Relaxed structures from a DFT study of an adatom of Na on free-standing monolayer h-BN

They can include metastable forms and reference structures, such as a clean host or a free molecule. Learned potentials proposed many of the starting structures, and made any amorphous part.

A slab (B81N81Na, charge +1), relaxed in r2SCAN+rVV10:
163
Lattice="22.4948 0 0 -11.2474 19.4811 0 0 0 16" pbc="T T F"
B 5.005 0.002 6.834
B 7.501 0.002 6.814
B 9.998 0.001 6.808
B 12.495 0.002 6.815
B 14.991 0.002 6.837
N 5 1.444 6.84
N 7.499 1.444 6.816
N 9.998 1.444 6.808
N 12.497 1.444 6.818
N 14.996 1.444 6.843
B 6.254 2.167 6.825
B 8.75 2.167 6.81
B 11.246 2.167 6.811
B 13.742 2.167 6.828
N 6.25 3.609 6.825
N 8.749 3.609 6.809
N 11.247 3.609 6.81
N 13.746 3.609 6.827
B 5.005 4.333 6.833
B 7.502 4.331 6.813
B 9.998 4.331 6.806
B 12.494 4.331 6.815
B 14.991 4.333 6.836
N -2.5 5.772 6.848
N 0.001 5.772 6.847
N 2.501 5.772 6.84
N 5 5.773 6.825
N 7.499 5.773 6.81
N 9.998 5.773 6.804
N 12.497 5.773 6.812
N 14.996 5.773 6.828
N 17.495 5.773 6.843
B -3.753 6.498 6.837
B -1.249 6.498 6.838
B 1.254 6.498 6.836
B 3.754 6.497 6.826
B 6.252 6.496 6.813
B 8.749 6.495 6.804
B 11.247 6.495 6.805
B 13.744 6.496 6.816
B 16.242 6.497 6.829
N -3.75 7.936 6.825
N -1.249 7.936 6.826
N 1.251 7.936 6.824
N 3.75 7.937 6.817
N 6.25 7.937 6.809
N 8.749 7.937 6.803
N 11.247 7.937 6.804
N 13.746 7.937 6.811
N 16.246 7.937 6.82
B -5.001 8.66 6.818
B -2.5 8.66 6.82
B 0.001 8.66 6.819
B 2.502 8.66 6.816
B 5.001 8.659 6.81
B 7.5 8.658 6.806
B 9.998 8.657 6.805
B 12.496 8.658 6.808
B 14.995 8.659 6.813
N -4.999 10.101 6.812
N -2.499 10.101 6.813
N 0.001 10.101 6.812
N 2.5 10.101 6.811
N 5 10.101 6.809
N 7.499 10.101 6.811
N 9.998 10.101 6.812
N 12.497 10.101 6.812
N 14.996 10.101 6.811
B -6.249 10.822 6.81
B -3.75 10.823 6.809
B -1.249 10.824 6.808
B 1.251 10.823 6.808
B 3.75 10.822 6.809
B 6.25 10.821 6.812
B 8.748 10.819 6.816
B 11.247 10.819 6.816
B 13.746 10.821 6.813
N -6.249 12.266 6.812
N -3.749 12.266 6.806
N -1.249 12.266 6.804
N 1.25 12.266 6.805
N 3.75 12.266 6.811
N 6.249 12.265 6.819
N 8.748 12.265 6.829
N 11.247 12.265 6.829
N 13.747 12.265 6.82
B -7.498 12.985 6.817
B -4.999 12.987 6.808
B -2.499 12.988 6.803
B 0 12.988 6.803
B 2.5 12.987 6.808
B 4.999 12.985 6.817
B 7.498 12.982 6.829
B 9.998 12.981 6.837
B 12.498 12.982 6.829
N -7.499 14.43 6.824
N -4.999 14.431 6.811
N -2.499 14.431 6.803
N 0.001 14.431 6.803
N 2.501 14.431 6.811
N 5 14.43 6.824
N 7.499 14.429 6.843
N 12.497 14.429 6.842
B -8.746 15.146 6.836
B 6.247 15.146 6.837
B -6.247 15.15 6.818
B -3.748 15.152 6.807
B -1.249 15.152 6.802
B 1.249 15.152 6.807
B 3.748 15.15 6.818
N -8.748 16.595 6.847
N -6.249 16.596 6.823
N -3.749 16.596 6.81
N -1.249 16.596 6.805
N 1.251 16.596 6.81
N 3.751 16.596 6.824
N 6.25 16.595 6.849
B -7.494 17.314 6.836
B -4.996 17.317 6.817
B -2.498 17.317 6.807
B 0 17.317 6.807
B 2.497 17.317 6.818
B 4.995 17.314 6.838
N -7.498 18.761 6.846
N -4.999 18.761 6.821
N -2.499 18.761 6.809
N 0 18.761 6.81
N 2.5 18.761 6.823
N 4.999 18.761 6.849
B 2.511 0.001 6.868
B 17.485 0.001 6.871
N 2.501 1.444 6.889
N 17.495 1.444 6.892
B -1.249 2.182 6.906
B 1.266 2.174 6.914
B 3.759 2.169 6.859
B 16.237 2.169 6.861
B 18.73 2.174 6.916
N -1.249 3.609 6.882
N 1.251 3.608 6.889
N 3.751 3.609 6.855
N 16.245 3.609 6.857
N 18.745 3.608 6.89
B -2.505 4.339 6.869
B 0.007 4.339 6.868
B 2.508 4.335 6.859
B 17.488 4.335 6.861
N 9.998 14.429 6.857
B 8.747 15.142 6.861
B 11.249 15.142 6.86
N 8.749 16.594 6.891
N 11.247 16.594 6.89
B -9.992 17.307 6.868
B 7.494 17.307 6.87
B 9.998 17.299 6.915
N -9.996 18.759 6.882
N 7.497 18.759 6.885
B -11.233 19.473 6.906
B 8.734 19.473 6.907
N -0.001 1.442 6.983
N 19.997 1.442 6.985
N 9.998 18.762 6.984
Na 21.247 0.718 9.198

A slab (B81N81Na, net moment 1 μB), relaxed in r2SCAN+rVV10:
163
Lattice="22.4948 0 0 -11.2474 19.4811 0 0 0 16" pbc="T T F"
B 0.002 0.001 6.198
B 2.5 0 6.211
B 4.999 0 6.218
B 7.498 0 6.219
B 9.998 0 6.219
B 12.497 0 6.219
B 14.996 0 6.218
B 17.495 0 6.21
B 19.994 0.001 6.198
N 0 1.443 6.203
N 2.5 1.443 6.213
N 4.999 1.443 6.218
N 7.498 1.443 6.219
N 9.998 1.443 6.219
N 12.497 1.443 6.219
N 14.997 1.443 6.218
N 17.496 1.443 6.213
N 19.995 1.443 6.203
B -1.25 2.165 6.207
B 1.251 2.165 6.211
B 3.75 2.165 6.217
B 6.249 2.165 6.219
B 8.748 2.165 6.219
B 11.247 2.165 6.219
B 13.747 2.165 6.219
B 16.246 2.165 6.217
B 18.745 2.165 6.211
N -1.25 3.607 6.213
N 1.25 3.607 6.215
N 3.749 3.608 6.218
N 6.249 3.608 6.219
N 8.748 3.608 6.219
N 11.247 3.608 6.219
N 13.747 3.608 6.219
N 16.246 3.608 6.218
N 18.746 3.608 6.216
B -2.499 4.329 6.216
B 0 4.329 6.216
B 2.5 4.329 6.218
B 4.999 4.329 6.219
B 7.498 4.329 6.219
B 9.998 4.329 6.22
B 12.497 4.329 6.219
B 14.996 4.329 6.219
B 17.496 4.329 6.218
N -2.499 5.772 6.218
N 0 5.772 6.218
N 2.5 5.772 6.219
N 4.999 5.772 6.219
N 7.498 5.772 6.219
N 9.998 5.772 6.219
N 12.497 5.772 6.219
N 14.997 5.772 6.219
N 17.496 5.772 6.219
B -3.749 6.494 6.219
B -1.25 6.494 6.219
B 1.25 6.494 6.219
B 3.749 6.494 6.219
B 6.249 6.494 6.219
B 8.748 6.494 6.22
B 11.247 6.494 6.22
B 13.747 6.494 6.219
B 16.246 6.494 6.219
N -3.749 7.937 6.219
N -1.25 7.937 6.219
N 1.25 7.937 6.219
N 3.749 7.937 6.219
N 6.249 7.937 6.219
N 8.748 7.937 6.219
N 11.248 7.937 6.219
N 13.747 7.937 6.219
N 16.246 7.937 6.219
B -4.999 8.658 6.219
B -2.499 8.658 6.219
B 0 8.658 6.219
B 2.5 8.658 6.219
B 4.999 8.658 6.219
B 7.498 8.658 6.219
B 9.998 8.658 6.219
B 12.497 8.658 6.219
B 14.997 8.658 6.219
N -4.999 10.101 6.219
N -2.499 10.101 6.219
N 0 10.101 6.219
N 2.5 10.101 6.219
N 4.999 10.101 6.219
N 7.498 10.101 6.219
N 9.998 10.101 6.219
N 12.497 10.101 6.219
N 14.997 10.101 6.219
B -6.248 10.823 6.219
B -3.749 10.823 6.22
B -1.25 10.823 6.22
B 1.25 10.823 6.22
B 3.749 10.823 6.219
B 6.249 10.823 6.219
B 8.748 10.823 6.219
B 11.248 10.823 6.219
B 13.747 10.823 6.219
N -6.249 12.266 6.219
N -3.749 12.266 6.219
N -1.25 12.266 6.22
N 1.25 12.266 6.219
N 3.749 12.266 6.219
N 6.249 12.266 6.218
N 8.748 12.266 6.218
N 11.248 12.266 6.218
N 13.747 12.266 6.219
B -7.498 12.987 6.219
B -4.999 12.987 6.219
B -2.499 12.987 6.22
B 0 12.987 6.22
B 2.5 12.987 6.219
B 4.999 12.987 6.218
B 7.498 12.987 6.217
B 9.998 12.987 6.216
B 12.497 12.987 6.218
N -7.498 14.43 6.218
N -4.999 14.43 6.219
N -2.499 14.43 6.219
N 0 14.43 6.219
N 2.5 14.43 6.219
N 4.999 14.43 6.217
N 7.498 14.43 6.214
N 9.998 14.43 6.212
N 12.497 14.43 6.215
B -8.748 15.152 6.215
B -6.248 15.152 6.218
B -3.749 15.152 6.219
B -1.25 15.152 6.22
B 1.25 15.152 6.219
B 3.749 15.152 6.218
B 6.249 15.152 6.214
B 8.748 15.151 6.209
B 11.248 15.151 6.21
N -8.748 16.595 6.212
N -6.249 16.595 6.218
N -3.749 16.595 6.219
N -1.25 16.595 6.219
N 1.25 16.595 6.219
N 3.749 16.595 6.217
N 6.249 16.595 6.211
N 8.748 16.595 6.201
N 11.248 16.595 6.202
B -9.997 17.316 6.206
B -7.498 17.317 6.215
B -4.999 17.316 6.219
B -2.499 17.316 6.219
B 0 17.316 6.219
B 2.5 17.316 6.219
B 4.999 17.317 6.215
B 7.498 17.316 6.205
B 9.998 17.315 6.197
N -9.997 18.76 6.202
N -7.498 18.76 6.215
N -4.999 18.76 6.219
N -2.499 18.759 6.219
N 0 18.759 6.219
N 2.499 18.76 6.219
N 4.999 18.76 6.214
N 7.498 18.76 6.202
N 9.998 18.76 6.196
Na 10.056 18.695 9.804

A slab (B81N81Na, charge +1), relaxed in HSE06:
163
Lattice="22.4557 0 0 -11.2278 19.4472 0 0 0 16" pbc="T T F"
B 4.996 0.001 6.829
B 7.488 0.001 6.818
B 9.98 0.001 6.815
B 12.473 0.001 6.818
B 14.965 0.001 6.829
N 4.991 1.442 6.835
N 7.486 1.441 6.821
N 9.98 1.441 6.818
N 12.475 1.441 6.822
N 14.97 1.442 6.836
B 3.752 2.165 6.85
B 6.243 2.163 6.827
B 8.734 2.162 6.82
B 11.226 2.162 6.82
B 13.718 2.163 6.827
N 3.744 3.602 6.847
N 6.239 3.602 6.828
N 8.733 3.602 6.822
N 11.228 3.602 6.822
N 13.722 3.602 6.829
N 16.217 3.602 6.848
B 2.504 4.327 6.848
B 4.996 4.325 6.832
B 7.488 4.323 6.824
B 9.98 4.323 6.822
B 12.473 4.323 6.824
B 14.965 4.325 6.834
B 17.457 4.327 6.85
N -2.496 5.761 6.835
N 0.001 5.761 6.834
N 2.496 5.762 6.832
N 4.991 5.763 6.827
N 7.486 5.762 6.824
N 9.98 5.762 6.824
N 12.475 5.762 6.825
N 14.969 5.763 6.828
N 17.464 5.762 6.834
B -3.747 6.487 6.827
B -1.247 6.487 6.824
B 1.252 6.487 6.826
B 3.747 6.485 6.824
B 6.241 6.484 6.823
B 8.734 6.483 6.823
B 11.227 6.483 6.824
B 13.72 6.484 6.824
B 16.214 6.485 6.826
N -3.743 7.922 6.817
N -1.247 7.922 6.814
N 1.248 7.922 6.816
N 3.744 7.923 6.818
N 6.239 7.923 6.82
N 8.733 7.923 6.823
N 11.228 7.923 6.824
N 13.722 7.923 6.822
N 16.217 7.923 6.819
B -4.992 8.645 6.815
B -2.496 8.645 6.812
B 0.001 8.645 6.811
B 2.497 8.645 6.813
B 4.992 8.644 6.816
B 7.487 8.642 6.82
B 9.98 8.642 6.823
B 12.474 8.642 6.821
B 14.968 8.644 6.818
N -4.991 10.083 6.812
N -2.495 10.083 6.809
N 0 10.083 6.808
N 2.496 10.083 6.81
N 4.991 10.083 6.815
N 7.486 10.083 6.82
N 9.98 10.083 6.824
N 12.475 10.083 6.821
N 14.97 10.083 6.816
B -6.239 10.803 6.812
B -3.743 10.804 6.809
B -1.247 10.805 6.807
B 1.248 10.804 6.808
B 3.744 10.803 6.811
B 6.238 10.802 6.817
B 8.733 10.8 6.822
B 11.228 10.801 6.823
B 13.722 10.802 6.818
N -6.238 12.244 6.812
N -3.743 12.244 6.809
N -1.247 12.244 6.808
N 1.248 12.244 6.808
N 3.743 12.244 6.812
N 6.238 12.244 6.818
N 8.733 12.243 6.827
N 11.228 12.243 6.827
N 13.722 12.244 6.819
B -7.485 12.962 6.816
B -4.99 12.964 6.81
B -2.495 12.965 6.808
B 0 12.965 6.808
B 2.495 12.964 6.809
B 4.99 12.962 6.815
B 7.485 12.959 6.825
B 9.98 12.958 6.832
B 12.476 12.959 6.825
N -7.486 14.405 6.819
N -4.991 14.406 6.811
N -2.495 14.406 6.809
N 0 14.406 6.809
N 2.496 14.406 6.811
N 4.991 14.405 6.819
N 7.486 14.404 6.833
N 9.98 14.404 6.847
N 12.475 14.404 6.834
B -8.731 15.12 6.829
B -6.236 15.124 6.815
B -3.742 15.125 6.81
B -1.247 15.126 6.809
B 1.247 15.125 6.81
B 3.742 15.124 6.814
B 6.236 15.12 6.828
B 8.732 15.115 6.849
B 11.229 15.115 6.849
N -8.734 16.566 6.837
N -6.239 16.567 6.818
N -3.743 16.567 6.812
N -1.247 16.567 6.811
N 1.248 16.567 6.812
N 3.744 16.567 6.818
N 6.239 16.566 6.836
B -7.481 17.284 6.828
B -4.988 17.286 6.815
B -2.494 17.287 6.812
B -0.001 17.287 6.812
B 2.493 17.286 6.816
B 4.986 17.284 6.827
N -7.485 18.728 6.837
N -4.99 18.728 6.82
N -2.495 18.728 6.815
N 0 18.728 6.815
N 2.495 18.728 6.821
N 4.99 18.728 6.837
B 2.506 0.001 6.855
B 17.455 0.001 6.854
N 2.496 1.441 6.876
N 17.465 1.441 6.876
B -1.247 2.177 6.889
B 1.263 2.17 6.899
B 16.209 2.165 6.85
B 18.698 2.17 6.899
N -1.247 3.602 6.866
N 1.249 3.601 6.875
N 18.712 3.601 6.875
B -2.501 4.331 6.854
B 0.006 4.331 6.853
N 8.733 16.565 6.875
N 11.227 16.565 6.876
B -9.976 17.277 6.855
B 7.481 17.277 6.854
B 9.98 17.269 6.9
N -9.979 18.726 6.868
N 7.484 18.726 6.867
B -11.214 19.439 6.89
B 8.719 19.439 6.889
N -0.002 1.439 6.968
N 19.962 1.439 6.968
N 9.98 18.729 6.968
Na 21.208 0.721 9.193

A slab (B81N81Na, net moment 1 μB), relaxed in HSE06:
163
Lattice="22.4557 0 0 -11.2278 19.4472 0 0 0 16" pbc="T T F"
B 0 0 5.848
B 2.495 0 5.849
B 4.99 0 5.85
B 7.485 0 5.849
B 9.98 0 5.848
B 12.475 0 5.847
B 14.97 0 5.846
B 17.465 0 5.846
B 19.96 0 5.846
N 0 1.441 5.847
N 2.495 1.441 5.848
N 4.99 1.441 5.849
N 7.485 1.441 5.849
N 9.98 1.441 5.848
N 12.475 1.441 5.846
N 14.97 1.441 5.845
N 17.465 1.441 5.845
N 19.96 1.441 5.846
B -1.248 2.161 5.846
B 1.248 2.161 5.848
B 3.743 2.161 5.848
B 6.238 2.161 5.848
B 8.733 2.161 5.848
B 11.228 2.161 5.847
B 13.723 2.161 5.846
B 16.218 2.161 5.845
B 18.713 2.161 5.846
N -1.248 3.602 5.846
N 1.247 3.602 5.847
N 3.742 3.602 5.848
N 6.238 3.602 5.848
N 8.733 3.602 5.848
N 11.228 3.602 5.847
N 13.723 3.602 5.846
N 16.218 3.602 5.845
N 18.713 3.602 5.846
B -2.495 4.322 5.846
B 0 4.322 5.847
B 2.495 4.322 5.847
B 4.99 4.322 5.848
B 7.485 4.322 5.848
B 9.98 4.322 5.848
B 12.475 4.322 5.847
B 14.97 4.322 5.846
B 17.465 4.322 5.846
N -2.495 5.762 5.847
N 0 5.762 5.847
N 2.495 5.762 5.847
N 4.99 5.762 5.848
N 7.485 5.762 5.848
N 9.98 5.762 5.848
N 12.475 5.762 5.847
N 14.97 5.762 5.847
N 17.465 5.762 5.847
B -3.743 6.483 5.847
B -1.248 6.483 5.847
B 1.247 6.483 5.847
B 3.742 6.483 5.848
B 6.238 6.483 5.848
B 8.733 6.483 5.848
B 11.228 6.483 5.848
B 13.723 6.483 5.848
B 16.218 6.483 5.847
N -3.743 7.923 5.848
N -1.248 7.923 5.848
N 1.247 7.923 5.848
N 3.742 7.923 5.848
N 6.238 7.923 5.848
N 8.733 7.923 5.849
N 11.228 7.923 5.849
N 13.723 7.923 5.849
N 16.218 7.923 5.848
B -4.99 8.643 5.849
B -2.495 8.643 5.849
B 0 8.643 5.848
B 2.495 8.643 5.848
B 4.99 8.643 5.848
B 7.485 8.643 5.849
B 9.98 8.643 5.849
B 12.475 8.643 5.849
B 14.97 8.643 5.849
N -2.495 10.084 5.85
N 0 10.084 5.849
N 2.495 10.084 5.849
N 4.99 10.084 5.848
N 7.485 10.084 5.849
N 9.98 10.084 5.849
N 12.475 10.084 5.85
B -1.248 10.804 5.85
B 1.247 10.804 5.849
B 3.742 10.804 5.848
B 6.238 10.804 5.849
B 8.733 10.804 5.849
B 11.228 10.804 5.85
N 1.247 12.245 5.849
N 3.742 12.245 5.848
N 6.238 12.245 5.849
N 8.733 12.245 5.849
B 0 12.965 5.85
B 2.495 12.965 5.849
B 4.99 12.965 5.848
B 7.485 12.965 5.849
N 0 14.406 5.849
N 2.495 14.406 5.848
N 4.99 14.406 5.848
N 7.485 14.406 5.849
B -1.248 15.126 5.85
B 1.247 15.126 5.848
B 3.742 15.126 5.848
B 6.238 15.126 5.848
B 8.733 15.126 5.849
N -1.248 16.566 5.849
N 1.247 16.566 5.848
N 3.742 16.566 5.847
N 6.238 16.566 5.847
N 8.733 16.566 5.848
N 11.228 16.566 5.85
B -2.495 17.287 5.85
B 0 17.287 5.848
B 2.495 17.287 5.847
B 4.99 17.287 5.847
B 7.485 17.287 5.847
B 9.98 17.286 5.848
N -9.98 18.727 5.849
N -4.99 18.727 5.85
N -2.495 18.727 5.849
N 0 18.727 5.848
N 2.495 18.727 5.846
N 4.99 18.727 5.846
N 7.485 18.727 5.846
N 9.98 18.727 5.848
N -4.99 10.084 5.85
N 14.97 10.084 5.85
B -6.238 10.804 5.851
B -3.743 10.804 5.85
B 13.723 10.804 5.85
N -6.238 12.245 5.851
N -3.743 12.245 5.851
N -1.248 12.245 5.85
N 11.228 12.245 5.85
N 13.723 12.245 5.851
B -7.485 12.965 5.852
B -4.99 12.965 5.851
B -2.495 12.965 5.851
B 9.98 12.965 5.85
B 12.475 12.965 5.851
N -7.485 14.406 5.852
N -4.99 14.406 5.852
N -2.495 14.406 5.851
N 9.98 14.406 5.85
N 12.475 14.406 5.851
B -8.733 15.126 5.852
B -6.238 15.126 5.852
B -3.743 15.126 5.851
B 11.228 15.126 5.851
N -8.733 16.566 5.851
N -6.238 16.566 5.851
N -3.743 16.566 5.851
B -9.98 17.287 5.85
B -7.485 17.287 5.851
B -4.99 17.287 5.851
N -7.485 18.727 5.85
Na 10.074 18.617 10.155

A slab (B81N81Na, charge +1), relaxed in HSE06:
163
Lattice="22.4557 0 0 -11.2278 19.4472 0 0 0 16" pbc="T T F"
N 1.241 7.925 6.746
B -0.007 8.647 6.74
B 2.489 8.647 6.74
N -2.503 10.087 6.738
N -0.007 10.087 6.729
N 2.489 10.087 6.731
N 4.984 10.087 6.75
B -3.75 10.807 6.749
B -1.255 10.808 6.73
B 1.241 10.808 6.728
B 3.736 10.807 6.74
N -1.255 12.249 6.731
N 1.241 12.249 6.73
N 3.737 12.249 6.747
B -2.502 12.968 6.744
B -0.007 12.969 6.733
B 2.488 12.968 6.742
N -0.007 14.41 6.744
B 7.483 0.006 6.824
B 9.975 0.005 6.802
B 12.467 0.005 6.808
B 14.959 0.006 6.842
N 7.479 1.445 6.826
N 9.974 1.445 6.808
N 12.468 1.445 6.814
N 14.962 1.445 6.845
B 6.236 2.168 6.836
B 8.728 2.166 6.813
B 11.221 2.166 6.808
B 13.713 2.166 6.824
N 3.737 3.605 6.837
N 6.232 3.605 6.819
N 8.726 3.605 6.809
N 11.221 3.605 6.806
N 13.715 3.605 6.819
N 16.21 3.605 6.842
B -0.007 4.329 6.836
B 2.492 4.329 6.825
B 4.987 4.328 6.812
B 7.481 4.327 6.806
B 9.974 4.326 6.804
B 12.467 4.326 6.808
B 14.96 4.327 6.822
B 17.454 4.328 6.837
B 19.949 4.329 6.843
N -2.503 5.765 6.803
N -0.007 5.764 6.793
N 2.489 5.765 6.786
N 4.984 5.765 6.786
N 7.479 5.766 6.794
N 9.973 5.766 6.801
N 12.468 5.766 6.805
N 14.963 5.766 6.809
N 17.458 5.766 6.809
B -1.256 6.488 6.78
B 1.241 6.488 6.772
B 3.738 6.487 6.772
B 6.233 6.487 6.781
B 8.727 6.485 6.795
B 11.221 6.485 6.802
B 13.715 6.485 6.804
B 16.209 6.486 6.8
B 18.704 6.487 6.791
N -3.75 7.926 6.767
N -1.255 7.925 6.752
N 3.736 7.926 6.75
N 6.231 7.926 6.769
N 8.726 7.926 6.792
N 11.221 7.926 6.805
N 13.715 7.926 6.802
N 16.21 7.926 6.786
B -2.503 8.647 6.75
B 4.984 8.646 6.754
B 7.479 8.645 6.78
B 9.973 8.644 6.802
B 12.468 8.644 6.807
B 14.963 8.645 6.793
B 17.458 8.646 6.77
N -4.998 10.087 6.763
N 7.479 10.087 6.784
N 9.973 10.086 6.814
N 12.468 10.086 6.818
N 14.963 10.087 6.795
B 6.231 10.805 6.771
B 8.725 10.803 6.809
B 11.221 10.801 6.829
B 13.716 10.803 6.814
B 16.211 10.805 6.781
N -6.246 12.248 6.791
N -3.751 12.249 6.752
N 6.232 12.248 6.786
N 8.726 12.247 6.834
N 13.715 12.247 6.836
B -4.996 12.967 6.776
B 4.982 12.967 6.774
B 7.477 12.963 6.823
B 14.965 12.963 6.824
N -7.493 14.409 6.848
N -4.999 14.41 6.792
N -2.503 14.41 6.756
N 2.489 14.41 6.758
N 4.985 14.41 6.797
B -6.241 15.127 6.828
B -3.748 15.129 6.78
B -1.254 15.13 6.756
B 1.24 15.13 6.757
B 3.734 15.129 6.786
B 6.227 15.127 6.838
N -3.75 16.571 6.799
N -1.255 16.571 6.773
N 1.241 16.571 6.777
N 3.736 16.571 6.811
B -4.992 17.292 6.83
B -2.5 17.291 6.791
B -0.007 17.291 6.781
B 2.486 17.291 6.8
B 4.977 17.292 6.849
N -4.997 18.732 6.844
N -2.502 18.732 6.805
N -0.007 18.731 6.796
N 2.488 18.732 6.817
B 4.992 0.008 6.875
B 17.449 0.008 6.902
N -0.007 1.446 6.937
N 2.489 1.444 6.924
N 4.985 1.445 6.867
N 17.457 1.445 6.896
N 19.952 1.445 6.946
B 1.247 2.174 6.902
B 3.744 2.17 6.874
B 16.205 2.168 6.86
B 18.697 2.171 6.9
B 21.195 2.174 6.913
N -1.255 3.604 6.867
N 1.241 3.604 6.855
N 18.705 3.605 6.863
N 11.221 12.247 6.86
B 9.972 12.958 6.869
B 12.469 12.958 6.869
N 7.479 14.409 6.856
N 9.974 14.408 6.921
N 12.468 14.408 6.917
B 8.721 15.12 6.901
B 13.721 15.119 6.892
N -8.739 16.569 6.922
N -6.245 16.571 6.852
N 6.231 16.571 6.87
N 8.724 16.569 6.937
B -7.481 17.291 6.895
B 7.467 17.291 6.915
N -7.491 18.732 6.921
N 4.982 18.732 6.868
N 7.477 18.732 6.947
B -0.007 0.02 6.972
B 2.504 0.013 6.959
B 19.938 0.013 6.98
B 11.221 15.111 6.956
N 11.221 16.571 7.045
B -9.973 17.282 6.962
B 9.959 17.282 6.971
N -9.988 18.73 7.047
N 9.975 18.73 7.058
Na 11.23 18.005 9.272

A slab (B81N81Na, net moment 1 μB), relaxed in HSE06:
163
Lattice="22.4557 0 0 -11.2278 19.4472 0 0 0 16" pbc="T T F"
B 2.483 0.008 5.849
B 4.978 0.008 5.847
B 7.473 0.007 5.845
B 9.968 0.007 5.844
B 12.463 0.007 5.845
B 14.958 0.007 5.848
N 4.978 1.448 5.848
N 7.473 1.448 5.845
N 9.968 1.448 5.844
N 12.463 1.448 5.845
N 14.958 1.448 5.847
B 3.731 2.168 5.849
B 6.226 2.168 5.846
B 8.721 2.168 5.845
B 11.216 2.168 5.845
B 13.711 2.168 5.846
B 16.206 2.168 5.849
N 3.731 3.609 5.849
N 6.226 3.609 5.846
N 8.721 3.609 5.845
N 11.216 3.609 5.844
N 13.711 3.609 5.846
N 16.206 3.609 5.848
B 2.483 4.329 5.85
B 4.978 4.329 5.847
B 7.473 4.329 5.845
B 9.968 4.329 5.844
B 12.463 4.329 5.845
B 14.958 4.329 5.846
B 17.453 4.329 5.849
N -2.507 5.77 5.849
N -0.012 5.77 5.849
N 2.483 5.77 5.849
N 4.978 5.77 5.847
N 7.473 5.77 5.845
N 9.968 5.77 5.844
N 12.463 5.77 5.844
N 14.958 5.77 5.845
N 17.453 5.77 5.847
B -1.26 6.49 5.849
B 1.235 6.49 5.849
B 3.731 6.49 5.847
B 6.226 6.49 5.846
B 8.721 6.49 5.844
B 11.216 6.49 5.844
B 13.711 6.49 5.844
B 16.206 6.49 5.846
B 18.701 6.49 5.847
N -3.755 7.93 5.846
N -1.26 7.93 5.847
N 1.235 7.93 5.847
N 3.73 7.93 5.847
N 6.226 7.93 5.845
N 8.721 7.93 5.844
N 11.216 7.93 5.844
N 13.711 7.93 5.844
N 16.206 7.93 5.845
B -2.507 8.651 5.846
B -0.012 8.651 5.847
B 2.483 8.651 5.847
B 4.978 8.651 5.846
B 7.473 8.651 5.845
B 9.968 8.651 5.844
B 12.463 8.651 5.844
B 14.958 8.651 5.844
B 17.453 8.651 5.845
N -5.002 10.091 5.844
N -2.507 10.091 5.845
N -0.012 10.091 5.845
N 2.483 10.091 5.846
N 4.978 10.091 5.846
N 7.473 10.091 5.845
N 9.968 10.091 5.844
N 12.463 10.091 5.844
N 14.958 10.091 5.843
B -3.755 10.811 5.844
B -1.26 10.811 5.845
B 1.235 10.811 5.845
B 3.73 10.811 5.846
B 6.226 10.811 5.846
B 8.721 10.811 5.845
B 11.216 10.811 5.844
B 13.711 10.811 5.844
B 16.206 10.811 5.843
N -6.25 12.252 5.843
N -3.755 12.252 5.843
N -1.26 12.252 5.844
N 1.235 12.252 5.845
N 3.73 12.252 5.846
N 6.226 12.252 5.846
N 8.721 12.252 5.846
N 11.216 12.252 5.845
N 13.711 12.252 5.844
B -5.002 12.972 5.843
B -2.507 12.972 5.843
B -0.012 12.972 5.844
B 2.483 12.972 5.845
B 4.978 12.972 5.846
B 7.473 12.972 5.847
B 9.968 12.972 5.846
B 12.463 12.972 5.845
B 14.958 12.972 5.844
N -7.497 14.413 5.845
N -5.002 14.413 5.843
N -2.507 14.413 5.843
N -0.012 14.413 5.844
N 2.483 14.413 5.845
N 4.978 14.413 5.847
N 7.473 14.413 5.848
N 9.968 14.413 5.848
N 12.463 14.413 5.846
B -6.25 15.133 5.844
B -3.755 15.133 5.844
B -1.26 15.133 5.844
B 1.235 15.133 5.845
B 3.73 15.133 5.846
B 6.226 15.133 5.848
B 8.721 15.133 5.849
B 11.216 15.133 5.848
B 13.711 15.133 5.846
N -8.745 16.574 5.847
N -6.25 16.574 5.845
N -3.755 16.574 5.844
N -1.26 16.574 5.844
N 1.235 16.574 5.845
N 3.731 16.574 5.847
N 6.226 16.574 5.849
N 8.721 16.574 5.85
N 11.216 16.574 5.849
B -7.497 17.294 5.847
B -5.002 17.294 5.845
B -2.507 17.294 5.844
B -0.012 17.294 5.844
B 2.483 17.294 5.846
B 4.978 17.294 5.848
B 12.463 17.293 5.848
N -9.992 18.734 5.85
N -7.497 18.734 5.847
N -5.002 18.734 5.845
N -2.507 18.734 5.844
N -0.012 18.734 5.845
N 2.483 18.734 5.846
N 4.978 18.734 5.849
B 17.453 0.007 5.85
B 19.948 0.008 5.852
B 22.443 0.008 5.85
N -0.012 1.448 5.851
N 2.483 1.448 5.85
N 17.453 1.448 5.85
N 19.948 1.448 5.852
B 1.236 2.168 5.851
B 18.701 2.168 5.851
B 21.196 2.168 5.852
N -1.26 3.609 5.851
N 1.235 3.609 5.851
N 18.701 3.609 5.85
B -0.012 4.329 5.851
B 19.948 4.329 5.85
B 7.473 17.294 5.85
B 9.968 17.294 5.85
N 7.473 18.734 5.851
N 9.968 18.734 5.851
Na -10.5 18.978 10.157
